Relaxed structures from a DFT study of the gas-phase oxygen transfer MoO2(acac)2 + CO → MoO(acac)2 + CO2; acac: acetylacetonate

They can include metastable forms and fragments. Learned potentials proposed many of the starting structures.

A free molecule (10 C, 14 H, 1 Mo and 5 O atoms, singlet), relaxed in ωB97X-D3(BJ):
30
pbc="F F F"
Mo 0.412 -0.672 -0.607
C 2.373 3.122 -1.492
H 2.5 3.524 -0.475
H 3.317 2.625 -1.764
H 2.173 3.944 -2.192
C 1.273 2.092 -1.473
O 1.464 1.126 -0.661
C 0.146 2.262 -2.293
H 0.116 3.141 -2.937
C -0.982 1.426 -2.277
C -2.183 1.776 -3.118
H -2.042 2.7 -3.694
H -2.39 0.94 -3.803
H -3.059 1.88 -2.459
O -1.112 0.365 -1.579
C 2.008 -1.488 3.371
H 2.962 -1.858 2.965
H 2.184 -0.461 3.728
H 1.692 -2.122 4.209
C 0.994 -1.445 2.257
O 1.321 -0.707 1.268
C -0.204 -2.167 2.379
H -0.352 -2.754 3.285
C -1.262 -2.114 1.457
C -2.548 -2.841 1.754
H -3.374 -2.113 1.753
H -2.524 -3.371 2.715
H -2.745 -3.556 0.941
O -1.256 -1.47 0.354
O 1.097 -1.785 -1.613
